Relaxed structures: Pm-3m FeRh(110) on P-43m Cu3VS4(110)

3 cells of FeRh(110) on 1 of Cu3VS4(110), with [1-11] along [001]; the film is strained by +3.4% and +3.4% in the plane and −3.7% along its normal. The learned potential PET-MAD placed the film on the substrate, for up to three pairs of terminations. DFT then relaxed up to 6 Å on each side of the interface, with the rest of the substrate held and the rest of the film rigid, and the same atoms of each slab alone.

The interface (18 Cu, 18 Fe, 18 Rh, 24 S and 6 V atoms), relaxed in r2SCAN+rVV10:
84
Lattice="5.3421 0 0 0 7.5549 0 0 0 48" pbc="T T F"
S 3.956 0.12 7.402
Cu 2.902 1.986 7.764
Cu 0 0.023 9.213
S 1.426 5.793 9.174
V 2.669 7.538 9.208
S 1.362 1.861 9.296
S 3.94 7.523 11.014
Cu 2.695 1.869 11.14
Cu 2.628 5.657 11.102
S 3.943 3.78 11.218
S 1.397 1.975 13.017
Cu 0 3.777 13.017
V 2.671 3.777 13.017
S 1.397 5.58 13.017
S 3.945 3.777 14.819
Cu 2.671 1.889 14.906
Cu 2.671 5.666 14.906
S 3.945 0 14.993
Cu 0 0 16.795
V 2.671 0 16.795
S 1.397 1.802 16.795
S 1.397 5.753 16.795
S 3.945 0 18.597
Cu 2.671 1.889 18.683
Cu 2.671 5.666 18.683
S 3.945 3.777 18.77
S 1.397 1.975 20.572
Cu 0 3.777 20.572
V 2.671 3.777 20.572
S 1.397 5.58 20.572
S 3.945 3.777 22.374
S 3.945 0 22.548
Cu 2.671 1.889 22.461
Cu 2.671 5.666 22.461
Cu 0.055 0.002 24.272
S 1.431 1.823 24.387
S 1.427 5.734 24.377
V 2.687 7.553 24.352
S 4.013 7.547 26.092
Cu 2.788 1.952 26.214
Cu 2.754 5.594 26.229
S 4.054 3.767 26.509
Cu 2.472 0.038 27.898
S 1.463 5.583 28.26
S 1.416 1.938 28.445
Cu 0.003 3.789 28.361
V 2.793 3.743 28.453
S 4.293 7.356 29.259
Fe 0.101 5.737 30.399
Rh 2.696 5.965 30.365
Fe 2.947 1.156 30.472
Rh 0.368 1.123 30.577
Rh 4.029 3.508 30.593
Fe 1.361 3.614 30.58
Fe 1.359 7.193 32.386
Fe 3.034 4.761 32.539
Rh 4.012 7.258 32.527
Rh 2.166 2.231 32.601
Fe 4.829 2.221 32.591
Rh 0.351 4.712 32.669
Rh 0.424 0.924 34.594
Fe 3.085 0.93 34.579
Fe 1.282 3.461 34.644
Rh 3.936 3.476 34.635
Rh 2.172 6.005 34.6
Fe 4.835 6.013 34.61
Rh 2.181 2.216 36.663
Fe 4.852 2.216 36.663
Rh 0.401 4.735 36.663
Fe 3.071 4.735 36.663
Fe 1.291 7.253 36.663
Rh 3.962 7.253 36.663
Rh 0.401 0.957 38.696
Fe 3.071 0.957 38.696
Fe 1.291 3.475 38.696
Rh 3.962 3.475 38.696
Rh 2.181 5.994 38.696
Fe 4.852 5.994 38.696
Rh 2.181 2.216 40.728
Fe 4.852 2.216 40.728
Rh 0.401 4.735 40.728
Fe 3.071 4.735 40.728
Fe 1.291 7.253 40.728
Rh 3.962 7.253 40.728

The slab of P-43m Cu3VS4(110) alone (18 Cu, 24 S and 6 V atoms), relaxed in r2SCAN+rVV10:
48
Lattice="5.3421 0 0 0 7.5549 0 0 0 35.84" pbc="T T F"
S 3.956 0.12 6.672
Cu 2.902 1.986 7.034
S 1.426 5.793 8.444
Cu 0 0.023 8.483
V 2.669 7.538 8.478
S 1.362 1.861 8.566
S 3.94 7.523 10.284
Cu 2.695 1.869 10.41
Cu 2.628 5.657 10.372
S 3.943 3.78 10.488
S 1.397 1.975 12.287
Cu 0 3.777 12.287
V 2.671 3.777 12.287
S 1.397 5.58 12.287
S 3.945 3.777 14.089
Cu 2.671 1.889 14.176
Cu 2.671 5.666 14.176
S 3.945 0 14.263
Cu 0 0 16.065
V 2.671 0 16.065
S 1.397 1.802 16.065
S 1.397 5.753 16.065
S 3.945 0 17.867
Cu 2.671 1.889 17.953
S 3.945 3.777 18.04
Cu 2.671 5.666 17.953
S 1.397 1.975 19.842
Cu 0 3.777 19.842
V 2.671 3.777 19.842
S 1.397 5.58 19.842
S 3.945 3.777 21.644
Cu 2.671 1.889 21.731
Cu 2.671 5.666 21.731
S 3.945 0 21.817
S 1.407 1.804 23.618
S 1.406 5.747 23.616
Cu 0.022 7.553 23.583
V 2.679 7.553 23.627
S 3.973 7.551 25.423
Cu 2.69 1.948 25.492
Cu 2.689 5.599 25.489
S 4.012 3.773 25.591
Cu 1.986 7.551 26.88
Cu 0.089 3.771 27.38
S 1.493 2.004 27.535
V 2.811 3.775 27.484
S 1.49 5.543 27.529
S 4.05 3.777 29.154

The strained slab of Pm-3m FeRh(110) alone (18 Fe and 18 Rh atoms), relaxed in r2SCAN+rVV10:
36
Lattice="5.3421 0 0 0 7.5549 0 0 0 24" pbc="T T F"
Fe 3.461 1.175 6.837
Fe 1.68 3.693 6.837
Fe 5.242 6.212 6.837
Rh 0.791 1.175 6.971
Rh 4.353 3.694 6.971
Rh 2.572 6.212 6.971
Rh 2.563 2.429 8.919
Fe 5.234 2.428 8.888
Rh 0.782 4.947 8.919
Fe 3.453 4.946 8.888
Fe 1.672 7.464 8.888
Rh 4.344 7.465 8.919
Rh 0.782 1.169 10.971
Fe 3.453 1.169 10.965
Fe 1.672 3.687 10.965
Rh 4.343 3.687 10.971
Rh 2.562 6.205 10.971
Fe 5.233 6.205 10.965
Rh 2.562 2.428 13.016
Fe 5.233 2.428 13.016
Rh 0.782 4.946 13.016
Fe 3.453 4.946 13.016
Fe 1.672 7.465 13.016
Rh 4.343 7.465 13.016
Rh 0.782 1.169 15.049
Fe 3.453 1.169 15.049
Fe 1.672 3.687 15.049
Rh 4.343 3.687 15.049
Rh 2.562 6.205 15.049
Fe 5.233 6.205 15.049
Rh 2.562 2.428 17.081
Fe 5.233 2.428 17.081
Rh 0.782 4.946 17.081
Fe 3.453 4.946 17.081
Fe 1.672 7.465 17.081
Rh 4.343 7.465 17.081
